Relaxed structures from a DFT study of these cases:
- HfCl4 adsorbed on a full inhibitor layer of 1,2,4-triazole (bound by triazole → C2H3N3*; 2.7 per nm²) on bare W(110)
- the reaction HfCl4 → HfCl3* + Cl* at a full inhibitor layer of 1,2,4-triazole (bound by triazole → C2H3N3*; 2.7 per nm²) on bare W(110)
- HfCl4 adsorbed on a full inhibitor layer of 1,2,4-triazole (bound by triazole → C2H3N3*; 2.7 per nm²), less one molecule per cell, on bare W(110)
- the reaction HfCl4 → HfCl3* + Cl* at a full inhibitor layer of 1,2,4-triazole (bound by triazole → C2H3N3*; 2.7 per nm²), less one molecule per cell, on bare W(110)

They can include metastable forms and reference structures, such as a clean host or a free molecule. Learned potentials proposed many of the starting structures, and made any amorphous part.

A slab (C8Cl4H12HfN12W84), relaxed in r2SCAN+rVV10 with the first 42 atoms held:
121
Lattice="12.9382 0 0 -5.9863 11.47 0 0 0 27.5" pbc="T T F"
W 3.862 0.273 6
W 11.586 0.819 6
W 6.373 1.365 6
W 1.159 1.912 6
W 8.883 2.458 6
W 3.669 3.004 6
W -1.545 3.55 6
W 6.179 4.096 6
W 0.965 4.643 6
W 8.69 5.189 6
W 3.476 5.735 6
W -1.738 6.281 6
W 5.986 6.827 6
W 0.772 7.374 6
W 8.497 7.92 6
W 3.283 8.466 6
W -1.931 9.012 6
W 5.793 9.558 6
W 0.579 10.104 6
W -4.635 10.651 6
W 3.09 11.197 6
W 0 0 8.235
W 7.724 0.546 8.235
W 2.51 1.092 8.235
W 10.235 1.639 8.235
W 5.021 2.185 8.235
W -0.193 2.731 8.235
W 7.531 3.277 8.235
W 2.317 3.823 8.235
W 10.042 4.37 8.235
W 4.828 4.916 8.235
W -0.386 5.462 8.235
W 7.338 6.008 8.235
W 2.124 6.554 8.235
W -3.09 7.101 8.235
W 4.635 7.647 8.235
W -0.579 8.193 8.235
W 7.145 8.739 8.235
W 1.931 9.285 8.235
W -3.283 9.832 8.235
W 4.441 10.378 8.235
W -0.772 10.924 8.235
W 11.574 0.82 10.45
W 3.646 3.014 10.444
W 0.978 4.619 10.441
W 3.474 5.726 10.436
W 3.105 11.192 10.434
W 3.847 0.279 10.498
W 6.368 1.38 10.489
W 1.164 1.897 10.478
W 8.888 2.477 10.456
W -1.542 3.562 10.471
W 6.174 4.088 10.494
W 8.691 5.216 10.49
W -1.749 6.277 10.487
W 6.005 6.824 10.465
W 0.753 7.379 10.464
W 8.516 7.942 10.499
W 3.294 8.459 10.487
W -1.931 9 10.479
W 5.799 9.551 10.473
W 0.559 10.118 10.466
W -4.639 10.627 10.498
W 7.738 0.582 12.591
W 10.193 1.581 12.599
W -0.231 2.735 12.634
W 4.824 4.887 12.616
W -0.351 5.467 12.627
W 2.067 6.46 12.607
W 1.971 9.352 12.63
W 2.478 1.117 12.676
W 4.937 2.166 12.693
W 7.58 3.283 12.714
W 2.256 3.781 12.724
W 7.348 6.057 12.657
W 4.636 7.646 12.724
W -0.442 8.165 12.702
W 4.428 10.417 12.695
W -0.729 10.9 12.69
W 6.959 11.448 12.671
W 10.01 4.354 12.756
W -2.995 7.088 12.831
W 7.091 8.635 12.754
W -3.136 9.846 12.755
N 6.442 4.749 13.946
N 10.925 2.922 13.962
N 1.234 7.993 13.964
N -4.245 11.129 13.954
N 6.474 0.158 14.331
N 6.333 2.524 14.33
N 3.212 9.952 14.348
N -2.522 5.623 14.418
N -3.255 8.513 14.424
C 5.652 3.757 14.518
N 3.569 7.582 14.509
C 5.693 1.301 14.633
C 2.177 7.212 14.64
C 8.333 8.224 14.749
C 4.071 8.878 14.653
N 7.376 9.21 14.74
C -5.337 10.62 14.665
C -1.1 5.435 14.752
C -1.2 3.042 15.018
H 3.079 10.67 15.05
H 0.693 11.012 15.112
H 9.799 5.535 15.228
H -2.611 8.558 15.208
Cl 2.258 3.644 15.298
H -0.709 6.284 15.331
H 5.087 3.92 15.439
H 8.141 7.385 15.417
H 4.844 9.032 15.402
H 5.074 1.287 15.528
N -0.812 4.231 15.506
H 1.909 6.668 15.538
H -0.935 2.146 15.582
H -5.661 11.169 15.551
Hf 0.502 4.121 17.153
Cl 1.986 5.76 17.949
Cl 0.796 1.958 17.973
Cl -1.269 4.825 18.539

A slab (C8Cl4H12HfN12W84), relaxed in r2SCAN+rVV10 with the first 42 atoms held:
121
Lattice="12.9382 0 0 -5.9863 11.47 0 0 0 27.5" pbc="T T F"
W 3.862 0.273 6
W 11.586 0.819 6
W 6.373 1.365 6
W 1.159 1.912 6
W 8.883 2.458 6
W 3.669 3.004 6
W -1.545 3.55 6
W 6.179 4.096 6
W 0.965 4.643 6
W 8.69 5.189 6
W 3.476 5.735 6
W -1.738 6.281 6
W 5.986 6.827 6
W 0.772 7.374 6
W 8.497 7.92 6
W 3.283 8.466 6
W -1.931 9.012 6
W 5.793 9.558 6
W 0.579 10.104 6
W -4.635 10.651 6
W 3.09 11.197 6
W 0 0 8.235
W 7.724 0.546 8.235
W 2.51 1.092 8.235
W 10.235 1.639 8.235
W 5.021 2.185 8.235
W -0.193 2.731 8.235
W 7.531 3.277 8.235
W 2.317 3.823 8.235
W 10.042 4.37 8.235
W 4.828 4.916 8.235
W -0.386 5.462 8.235
W 7.338 6.008 8.235
W 2.124 6.554 8.235
W -3.09 7.101 8.235
W 4.635 7.647 8.235
W -0.579 8.193 8.235
W 7.145 8.739 8.235
W 1.931 9.285 8.235
W -3.283 9.832 8.235
W 4.441 10.378 8.235
W -0.772 10.924 8.235
W 11.568 0.835 10.443
W 1.165 1.865 10.434
W 3.656 3.017 10.425
W 0.977 4.629 10.446
W 3.475 5.745 10.421
W 3.857 0.278 10.487
W 6.373 1.37 10.519
W 8.89 2.447 10.504
W -1.548 3.553 10.489
W 6.163 4.087 10.492
W 8.682 5.198 10.475
W -1.74 6.261 10.527
W 6 6.825 10.458
W 0.761 7.369 10.503
W 8.513 7.934 10.483
W 3.274 8.467 10.481
W -1.93 8.981 10.457
W 5.791 9.571 10.459
W 0.564 10.111 10.475
W -4.639 10.623 10.476
W 3.094 11.209 10.473
W 2.323 3.78 12.535
W -0.228 2.677 12.603
W 4.824 4.915 12.642
W 7.3 6.062 12.628
W 4.635 7.619 12.635
W 4.468 10.422 12.635
W -0.765 10.83 12.641
W 7.722 0.508 12.737
W 2.471 1.127 12.652
W 4.885 2.215 12.731
W 7.526 3.306 12.722
W 2.144 6.449 12.686
W -0.459 8.129 12.72
W 2.021 9.334 12.697
W -3.179 9.855 12.726
W -5.97 11.458 12.652
W 10.215 1.62 12.765
W 9.919 4.364 12.77
W -0.274 5.389 12.78
W -3.089 7.109 12.767
W 7.055 8.658 12.755
N 11.097 3.14 13.948
N -4.248 11.142 13.946
N 1.168 8.023 13.992
N 6.543 4.682 14.051
N 6.223 0.09 14.332
N 3.474 9.577 14.305
N 6.233 2.487 14.408
N -2.858 5.762 14.39
N -3.334 8.529 14.374
C 5.498 3.77 14.484
C 5.472 1.261 14.605
C -0.755 3.703 14.594
C -1.507 6.062 14.684
C 4.046 8.31 14.686
C 8.247 8.286 14.729
N 7.314 9.29 14.745
C -5.352 10.688 14.664
N -0.564 5.067 14.832
C 1.904 7.147 14.798
Cl 8.978 1.106 14.941
N 3.242 7.226 14.972
H 3.213 10.18 15.086
H 0.525 11.022 15.143
H 9.476 5.792 15.21
H -2.686 8.608 15.155
H -0.157 3.08 15.262
H -1.318 6.917 15.334
H 4.912 8.373 15.344
H 4.96 3.974 15.418
H 1.378 6.403 15.388
H 8.036 7.445 15.388
H 4.874 1.26 15.513
H -5.684 11.264 15.528
Hf 7.721 3.609 15.798
Cl 9.855 3.703 16.815
Cl 7.103 5.644 16.863
Cl 6.728 2.205 17.416

A slab (C8Cl4H12HfN12W84), relaxed in r2SCAN+rVV10 with the first 42 atoms held:
121
Lattice="12.9382 0 0 -5.9863 11.47 0 0 0 27.5" pbc="T T F"
W 3.862 0.273 6
W 11.586 0.819 6
W 6.373 1.365 6
W 1.159 1.912 6
W 8.883 2.458 6
W 3.669 3.004 6
W -1.545 3.55 6
W 6.179 4.096 6
W 0.965 4.643 6
W 8.69 5.189 6
W 3.476 5.735 6
W -1.738 6.281 6
W 5.986 6.827 6
W 0.772 7.374 6
W 8.497 7.92 6
W 3.283 8.466 6
W -1.931 9.012 6
W 5.793 9.558 6
W 0.579 10.104 6
W -4.635 10.651 6
W 3.09 11.197 6
W 0 0 8.235
W 7.724 0.546 8.235
W 2.51 1.092 8.235
W 10.235 1.639 8.235
W 5.021 2.185 8.235
W -0.193 2.731 8.235
W 7.531 3.277 8.235
W 2.317 3.823 8.235
W 10.042 4.37 8.235
W 4.828 4.916 8.235
W -0.386 5.462 8.235
W 7.338 6.008 8.235
W 2.124 6.554 8.235
W -3.09 7.101 8.235
W 4.635 7.647 8.235
W -0.579 8.193 8.235
W 7.145 8.739 8.235
W 1.931 9.285 8.235
W -3.283 9.832 8.235
W 4.441 10.378 8.235
W -0.772 10.924 8.235
W 11.578 0.823 10.44
W 3.647 3.016 10.447
W 3.461 5.723 10.435
W 3.097 11.191 10.435
W 3.843 0.277 10.497
W 6.368 1.375 10.494
W 1.164 1.899 10.479
W 8.884 2.469 10.461
W -1.543 3.561 10.47
W 6.17 4.086 10.499
W 0.98 4.629 10.453
W 8.691 5.212 10.491
W -1.746 6.274 10.483
W 6.003 6.817 10.465
W 0.766 7.377 10.48
W 8.513 7.937 10.498
W 3.284 8.461 10.474
W -1.933 8.997 10.47
W 5.79 9.561 10.463
W 0.554 10.117 10.463
W -4.642 10.625 10.496
W 7.737 0.552 12.617
W 10.187 1.554 12.603
W -0.233 2.734 12.634
W 4.821 4.907 12.626
W -0.358 5.465 12.632
W 4.635 7.629 12.626
W 2.474 1.104 12.679
W 4.934 2.163 12.693
W 7.577 3.268 12.715
W 2.244 3.771 12.725
W 7.357 6.047 12.66
W 2.117 6.464 12.668
W -0.469 8.162 12.683
W 2.018 9.33 12.651
W -3.153 9.835 12.746
W 4.439 10.431 12.677
W -0.739 10.895 12.684
W 6.954 11.436 12.666
W 10.009 4.339 12.75
W -2.996 7.076 12.83
W 7.065 8.637 12.762
N 6.449 4.743 13.944
N 10.916 2.903 13.958
N 1.134 8.034 13.969
N -4.249 11.114 13.96
N 6.454 0.148 14.337
N 6.327 2.518 14.332
N 3.421 9.624 14.326
N -2.539 5.604 14.416
N -3.268 8.498 14.415
C 5.652 3.756 14.517
C 5.679 1.299 14.636
C 8.317 8.205 14.734
C 4.011 8.353 14.668
N 7.362 9.2 14.737
C -5.34 10.609 14.667
C -1.12 5.422 14.761
C 1.884 7.176 14.771
N 3.221 7.252 14.944
C -1.213 3.026 15.015
H 3.136 10.204 15.114
H 0.67 11.01 15.124
H 9.775 5.51 15.221
H -2.633 8.561 15.204
Cl 2.276 3.713 15.28
H 4.879 8.412 15.325
H 5.088 3.924 15.437
H -0.75 6.27 15.354
H 1.378 6.438 15.381
H 8.129 7.374 15.414
H 5.06 1.29 15.531
N -0.829 4.215 15.512
H -5.683 11.164 15.541
H -0.953 2.128 15.582
Hf 0.472 3.959 17.152
Cl 0.99 1.759 17.772
Cl 1.766 5.7 18.015
Cl -1.335 4.265 18.629

A slab (C8H12N12W84), relaxed in r2SCAN+rVV10 with the first 42 atoms held:
116
Lattice="12.9382 0 0 -5.9863 11.47 0 0 0 22.5" pbc="T T F"
W 3.862 0.273 6
W 11.586 0.819 6
W 6.373 1.365 6
W 1.159 1.912 6
W 8.883 2.458 6
W 3.669 3.004 6
W -1.545 3.55 6
W 6.179 4.096 6
W 0.965 4.643 6
W 8.69 5.189 6
W 3.476 5.735 6
W -1.738 6.281 6
W 5.986 6.827 6
W 0.772 7.374 6
W 8.497 7.92 6
W 3.283 8.466 6
W -1.931 9.012 6
W 5.793 9.558 6
W 0.579 10.104 6
W -4.635 10.651 6
W 3.09 11.197 6
W 0 0 8.235
W 7.724 0.546 8.235
W 2.51 1.092 8.235
W 10.235 1.639 8.235
W 5.021 2.185 8.235
W -0.193 2.731 8.235
W 7.531 3.277 8.235
W 2.317 3.823 8.235
W 10.042 4.37 8.235
W 4.828 4.916 8.235
W -0.386 5.462 8.235
W 7.338 6.008 8.235
W 2.124 6.554 8.235
W -3.09 7.101 8.235
W 4.635 7.647 8.235
W -0.579 8.193 8.235
W 7.145 8.739 8.235
W 1.931 9.285 8.235
W -3.283 9.832 8.235
W 4.441 10.378 8.235
W -0.772 10.924 8.235
W 11.568 0.832 10.448
W 1.165 1.863 10.44
W 3.652 3.013 10.432
W 3.47 5.74 10.42
W 3.855 0.274 10.498
W 6.371 1.373 10.506
W 8.889 2.468 10.474
W -1.538 3.564 10.479
W 6.165 4.085 10.5
W 0.975 4.628 10.452
W 8.681 5.206 10.47
W -1.738 6.263 10.529
W 5.996 6.824 10.464
W 0.759 7.367 10.504
W 8.518 7.934 10.49
W 3.278 8.467 10.482
W -1.926 8.989 10.47
W 5.789 9.571 10.464
W 0.555 10.107 10.473
W -4.639 10.62 10.488
W 3.098 11.204 10.452
W 7.74 0.56 12.623
W -0.216 2.672 12.608
W 2.32 3.771 12.559
W 4.808 4.916 12.639
W 7.316 6.06 12.631
W 4.63 7.645 12.637
W 2.472 1.119 12.665
W 10.206 1.605 12.675
W 4.895 2.191 12.743
W 7.555 3.283 12.722
W 9.943 4.345 12.725
W 2.139 6.441 12.683
W -0.464 8.127 12.718
W 2.006 9.32 12.667
W -3.163 9.849 12.738
W 4.432 10.454 12.679
W -0.741 10.873 12.677
W -5.979 11.456 12.671
W -0.281 5.381 12.804
W -3.077 7.097 12.779
W 7.056 8.647 12.759
N 11.022 3.063 13.965
N 6.444 4.754 13.952
N 1.159 8.02 13.989
N -4.244 11.13 13.952
N 6.434 0.153 14.327
N 6.326 2.53 14.348
N 3.405 9.651 14.328
N -2.9 5.69 14.385
N -3.332 8.51 14.388
C 5.645 3.765 14.531
C 5.667 1.308 14.638
C -0.812 3.635 14.585
C -1.558 5.993 14.712
C 8.245 8.266 14.726
C 4.014 8.393 14.68
N 7.311 9.274 14.75
C -5.353 10.675 14.67
C 1.913 7.162 14.791
N -0.609 5.004 14.853
N 3.253 7.274 14.968
H 3.12 10.242 15.108
H 0.671 11.02 15.113
H -0.211 3.008 15.25
H 9.386 5.621 15.162
H -2.689 8.594 15.173
H 4.889 8.476 15.325
H 1.403 6.415 15.394
H -1.378 6.848 15.363
H 8.04 7.426 15.391
H 5.067 1.289 15.546
H 5.112 3.943 15.468
H -5.665 11.245 15.545

A slab (C8Cl4H12HfN12W84), relaxed in r2SCAN+rVV10 with the first 42 atoms held:
121
Lattice="12.9382 0 0 -5.9863 11.47 0 0 0 27.5" pbc="T T F"
W 3.862 0.273 6
W 11.586 0.819 6
W 6.373 1.365 6
W 1.159 1.912 6
W 8.883 2.458 6
W 3.669 3.004 6
W -1.545 3.55 6
W 6.179 4.096 6
W 0.965 4.643 6
W 8.69 5.189 6
W 3.476 5.735 6
W -1.738 6.281 6
W 5.986 6.827 6
W 0.772 7.374 6
W 8.497 7.92 6
W 3.283 8.466 6
W -1.931 9.012 6
W 5.793 9.558 6
W 0.579 10.104 6
W -4.635 10.651 6
W 3.09 11.197 6
W 0 0 8.235
W 7.724 0.546 8.235
W 2.51 1.092 8.235
W 10.235 1.639 8.235
W 5.021 2.185 8.235
W -0.193 2.731 8.235
W 7.531 3.277 8.235
W 2.317 3.823 8.235
W 10.042 4.37 8.235
W 4.828 4.916 8.235
W -0.386 5.462 8.235
W 7.338 6.008 8.235
W 2.124 6.554 8.235
W -3.09 7.101 8.235
W 4.635 7.647 8.235
W -0.579 8.193 8.235
W 7.145 8.739 8.235
W 1.931 9.285 8.235
W -3.283 9.832 8.235
W 4.441 10.378 8.235
W -0.772 10.924 8.235
W 11.573 0.832 10.432
W 3.646 3.011 10.449
W 3.465 5.735 10.419
W 3.095 11.197 10.45
W 3.853 0.266 10.506
W 6.368 1.366 10.502
W 1.18 1.876 10.457
W 8.891 2.463 10.47
W -1.533 3.569 10.478
W 6.173 4.083 10.477
W 0.975 4.631 10.453
W 8.684 5.203 10.467
W -1.741 6.269 10.526
W 6 6.82 10.452
W 0.752 7.366 10.492
W 8.516 7.939 10.49
W 3.276 8.462 10.483
W -1.928 8.996 10.475
W 5.79 9.569 10.463
W 0.556 10.1 10.481
W -4.629 10.634 10.491
W 7.749 0.547 12.627
W -0.245 2.679 12.568
W 2.325 3.816 12.637
W 4.813 4.923 12.633
W 7.32 6.056 12.625
W 4.614 7.624 12.644
W 10.202 1.598 12.671
W 4.967 2.15 12.663
W 7.564 3.275 12.712
W 9.935 4.353 12.718
W 2.1 6.459 12.676
W -0.459 8.139 12.714
W 2.02 9.3 12.689
W -3.176 9.86 12.749
W 4.455 10.459 12.658
W -0.731 10.87 12.706
W 6.956 11.454 12.651
W 2.447 1.131 12.75
W -0.298 5.384 12.808
W -3.08 7.1 12.78
W 7.039 8.641 12.751
N 6.457 4.739 13.931
N 11.015 3.058 13.951
N 1.155 7.98 13.993
N -4.298 11.084 13.963
N 6.469 0.138 14.345
N 6.316 2.518 14.318
N 3.473 9.639 14.311
N -2.922 5.686 14.385
N -3.344 8.507 14.389
C 5.64 3.76 14.502
C 5.678 1.286 14.604
C -0.823 3.635 14.567
C -1.583 5.982 14.722
C 8.236 8.235 14.722
C 3.974 8.323 14.683
C -5.399 10.619 14.67
Cl 2.413 2.636 14.845
C 1.838 7.1 14.839
N 7.284 9.222 14.772
N -0.634 4.997 14.851
H 3.216 10.245 15.094
H 0.703 11.029 15.148
H -0.192 3.008 15.202
H 9.358 5.619 15.159
H -2.707 8.589 15.179
H 4.922 8.43 15.269
H 5.098 3.932 15.434
H -1.401 6.836 15.376
H 8.037 7.383 15.371
H 5.021 1.279 15.472
H 1.235 6.453 15.47
N 3.02 7.548 15.461
H -5.772 11.207 15.509
Cl 5.948 6.367 17.037
Hf 3.943 7.587 17.209
Cl 4.19 9.824 17.869
Cl 2.457 6.486 18.611

A slab (C6Cl4H9HfN9W84), relaxed in r2SCAN+rVV10 with the first 42 atoms held:
113
Lattice="12.9382 0 0 -5.9863 11.47 0 0 0 25" pbc="T T F"
W 3.862 0.273 6
W 11.586 0.819 6
W 6.373 1.365 6
W 1.159 1.912 6
W 8.883 2.458 6
W 3.669 3.004 6
W -1.545 3.55 6
W 6.179 4.096 6
W 0.965 4.643 6
W 8.69 5.189 6
W 3.476 5.735 6
W -1.738 6.281 6
W 5.986 6.827 6
W 0.772 7.374 6
W 8.497 7.92 6
W 3.283 8.466 6
W -1.931 9.012 6
W 5.793 9.558 6
W 0.579 10.104 6
W -4.635 10.651 6
W 3.09 11.197 6
W 0 0 8.235
W 7.724 0.546 8.235
W 2.51 1.092 8.235
W 10.235 1.639 8.235
W 5.021 2.185 8.235
W -0.193 2.731 8.235
W 7.531 3.277 8.235
W 2.317 3.823 8.235
W 10.042 4.37 8.235
W 4.828 4.916 8.235
W -0.386 5.462 8.235
W 7.338 6.008 8.235
W 2.124 6.554 8.235
W -3.09 7.101 8.235
W 4.635 7.647 8.235
W -0.579 8.193 8.235
W 7.145 8.739 8.235
W 1.931 9.285 8.235
W -3.283 9.832 8.235
W 4.441 10.378 8.235
W -0.772 10.924 8.235
W 1.162 1.88 10.442
W 3.646 3.022 10.442
W 3.466 5.758 10.444
W 0.566 10.123 10.446
W 3.102 11.195 10.444
W 3.854 0.281 10.502
W 11.564 0.829 10.466
W 6.374 1.375 10.509
W 8.887 2.451 10.472
W -1.54 3.569 10.48
W 6.164 4.085 10.487
W 0.969 4.625 10.465
W 8.678 5.207 10.475
W -1.752 6.257 10.498
W 5.997 6.841 10.482
W 0.759 7.358 10.467
W 8.522 7.944 10.495
W 3.297 8.461 10.459
W -1.915 8.995 10.47
W 5.782 9.567 10.476
W -4.64 10.627 10.49
W 7.763 0.522 12.644
W 2.31 3.782 12.562
W 4.825 4.904 12.64
W 7.351 6.059 12.606
W -0.507 8.171 12.6
W 1.946 9.245 12.563
W -5.961 11.463 12.634
W 2.479 1.13 12.679
W 10.196 1.585 12.652
W 4.9 2.187 12.731
W -0.225 2.697 12.674
W 7.565 3.261 12.708
W 9.966 4.307 12.72
W 2.144 6.532 12.718
W 4.689 7.655 12.68
W -3.139 9.857 12.727
W -0.694 10.877 12.699
W -0.285 5.508 12.757
W -3.072 7.091 12.797
W 7.102 8.699 12.788
W 4.407 10.391 12.755
N 10.993 3.009 13.946
N 6.494 4.75 13.922
N -4.213 11.146 13.962
N 6.451 0.183 14.333
N 6.33 2.542 14.335
N -2.855 5.659 14.377
N -3.217 8.521 14.396
C 5.674 3.791 14.523
C -5.305 10.627 14.634
C 5.688 1.329 14.651
C -0.854 3.459 14.683
N -0.578 4.857 14.679
C -1.489 5.893 14.713
C 8.373 8.263 14.747
N 7.425 9.242 14.796
Hf 2.915 8.593 15.036
H 0.689 11.032 15.111
H 9.442 5.563 15.162
Cl 2.029 6.274 15.245
Cl 5.019 7.315 15.172
H -2.556 8.587 15.167
Cl 4.378 10.609 15.304
H -1.272 6.695 15.421
H 8.168 7.407 15.39
H -5.8 11.23 15.396
H 5.163 3.987 15.468
H 5.092 1.311 15.561
H -0.575 2.92 15.587
Cl 1.286 9.413 16.611

A slab (C6Cl4H9HfN9W84), relaxed in r2SCAN+rVV10 with the first 42 atoms held:
113
Lattice="12.9382 0 0 -5.9863 11.47 0 0 0 25" pbc="T T F"
W 3.862 0.273 6
W 11.586 0.819 6
W 6.373 1.365 6
W 1.159 1.912 6
W 8.883 2.458 6
W 3.669 3.004 6
W -1.545 3.55 6
W 6.179 4.096 6
W 0.965 4.643 6
W 8.69 5.189 6
W 3.476 5.735 6
W -1.738 6.281 6
W 5.986 6.827 6
W 0.772 7.374 6
W 8.497 7.92 6
W 3.283 8.466 6
W -1.931 9.012 6
W 5.793 9.558 6
W 0.579 10.104 6
W -4.635 10.651 6
W 3.09 11.197 6
W 0 0 8.235
W 7.724 0.546 8.235
W 2.51 1.092 8.235
W 10.235 1.639 8.235
W 5.021 2.185 8.235
W -0.193 2.731 8.235
W 7.531 3.277 8.235
W 2.317 3.823 8.235
W 10.042 4.37 8.235
W 4.828 4.916 8.235
W -0.386 5.462 8.235
W 7.338 6.008 8.235
W 2.124 6.554 8.235
W -3.09 7.101 8.235
W 4.635 7.647 8.235
W -0.579 8.193 8.235
W 7.145 8.739 8.235
W 1.931 9.285 8.235
W -3.283 9.832 8.235
W 4.441 10.378 8.235
W -0.772 10.924 8.235
W 3.642 3.014 10.442
W 3.469 5.732 10.423
W 3.295 8.463 10.448
W 3.103 11.189 10.449
W 3.857 0.272 10.493
W 11.576 0.85 10.455
W 6.375 1.371 10.501
W 1.171 1.89 10.46
W 8.889 2.454 10.478
W -1.545 3.568 10.47
W 6.167 4.084 10.491
W 0.964 4.615 10.456
W 8.675 5.203 10.473
W -1.752 6.273 10.505
W 5.992 6.84 10.483
W 0.755 7.369 10.474
W 8.516 7.948 10.51
W -1.917 8.992 10.481
W 5.79 9.572 10.458
W 0.583 10.107 10.482
W -4.639 10.629 10.493
W 4.823 4.89 12.629
W 7.338 6.065 12.629
W 2.197 6.461 12.581
W 4.632 7.706 12.635
W 1.962 9.267 12.613
W 4.424 10.375 12.596
W 0 0.002 12.652
W 7.77 0.509 12.671
W 2.472 1.103 12.662
W 10.207 1.568 12.664
W 4.933 2.175 12.686
W -0.246 2.712 12.685
W 7.567 3.245 12.707
W 2.292 3.766 12.695
W 9.988 4.31 12.718
W -0.286 5.523 12.721
W -0.486 8.167 12.681
W -3.152 9.84 12.742
W -0.732 10.907 12.682
W -3.067 7.077 12.788
W 7.038 8.679 12.811
N 6.488 4.748 13.927
N 10.98 3.023 13.956
N -4.245 11.121 13.963
N 6.432 0.167 14.345
N 6.324 2.529 14.328
N -2.851 5.629 14.382
N -3.278 8.491 14.396
C 5.666 3.779 14.504
C 5.667 1.319 14.637
C -5.347 10.61 14.642
C -0.854 3.397 14.712
C -1.499 5.891 14.686
C 8.308 8.233 14.745
N -0.556 4.832 14.787
N 7.367 9.224 14.824
Cl 3.725 6.791 14.87
Cl 0.871 8.542 14.909
H 0.665 11.033 15.132
H 9.459 5.531 15.177
Hf 1.319 5.797 15.211
H -2.626 8.566 15.175
Cl 2.346 3.622 15.355
H 5.133 3.963 15.441
H -1.332 6.681 15.428
H 8.109 7.377 15.388
H -5.805 11.22 15.423
H 5.046 1.315 15.531
H -0.646 2.861 15.637
Cl 0.869 6.318 17.499

A slab (C6H9N9W84), relaxed in r2SCAN+rVV10 with the first 42 atoms held:
108
Lattice="12.9382 0 0 -5.9863 11.47 0 0 0 22.5" pbc="T T F"
W 3.862 0.273 6
W 11.586 0.819 6
W 6.373 1.365 6
W 1.159 1.912 6
W 8.883 2.458 6
W 3.669 3.004 6
W -1.545 3.55 6
W 6.179 4.096 6
W 0.965 4.643 6
W 8.69 5.189 6
W 3.476 5.735 6
W -1.738 6.281 6
W 5.986 6.827 6
W 0.772 7.374 6
W 8.497 7.92 6
W 3.283 8.466 6
W -1.931 9.012 6
W 5.793 9.558 6
W 0.579 10.104 6
W -4.635 10.651 6
W 3.09 11.197 6
W 0 0 8.235
W 7.724 0.546 8.235
W 2.51 1.092 8.235
W 10.235 1.639 8.235
W 5.021 2.185 8.235
W -0.193 2.731 8.235
W 7.531 3.277 8.235
W 2.317 3.823 8.235
W 10.042 4.37 8.235
W 4.828 4.916 8.235
W -0.386 5.462 8.235
W 7.338 6.008 8.235
W 2.124 6.554 8.235
W -3.09 7.101 8.235
W 4.635 7.647 8.235
W -0.579 8.193 8.235
W 7.145 8.739 8.235
W 1.931 9.285 8.235
W -3.283 9.832 8.235
W 4.441 10.378 8.235
W -0.772 10.924 8.235
W 1.169 1.877 10.442
W 3.65 3.017 10.446
W 3.464 5.739 10.431
W 3.106 11.199 10.45
W 3.865 0.275 10.51
W 11.572 0.848 10.452
W 6.373 1.372 10.519
W 8.887 2.454 10.482
W -1.545 3.57 10.481
W 6.166 4.084 10.496
W 0.964 4.614 10.454
W 8.674 5.209 10.477
W -1.752 6.255 10.508
W 5.992 6.84 10.485
W 0.763 7.354 10.466
W 8.514 7.946 10.51
W 3.289 8.463 10.454
W -1.918 8.994 10.474
W 5.793 9.579 10.454
W 0.584 10.11 10.476
W -4.637 10.63 10.493
W 0.004 0.005 12.628
W 2.313 3.791 12.572
W 7.332 6.072 12.637
W 2.166 6.508 12.592
W 4.628 7.691 12.6
W -0.499 8.171 12.602
W 1.969 9.222 12.592
W 4.433 10.386 12.6
W 7.78 0.509 12.667
W 2.468 1.122 12.685
W 10.216 1.585 12.672
W 4.903 2.186 12.737
W -0.22 2.709 12.661
W 7.556 3.271 12.721
W 9.97 4.317 12.724
W 4.806 4.929 12.671
W -3.156 9.847 12.735
W -0.692 10.854 12.726
W -0.249 5.507 12.787
W -3.079 7.091 12.788
W 7.026 8.698 12.831
N 11.015 3.04 13.96
N 6.478 4.774 13.959
N -4.248 11.124 13.972
N 6.322 2.556 14.347
N 6.446 0.186 14.355
N -2.85 5.664 14.378
N -3.265 8.5 14.391
C 5.665 3.802 14.543
C -5.344 10.588 14.63
C 5.673 1.337 14.651
C -0.827 3.512 14.675
C -1.494 5.923 14.72
C 8.328 8.23 14.746
N -0.559 4.911 14.754
N 7.385 9.215 14.86
H 0.72 11.078 15.145
H 9.441 5.566 15.157
H -2.604 8.574 15.161
H 7.058 11.215 15.346
H -1.302 6.751 15.404
H 8.139 7.37 15.388
H -0.476 2.935 15.53
H 5.151 3.985 15.489
H 5.069 1.323 15.556
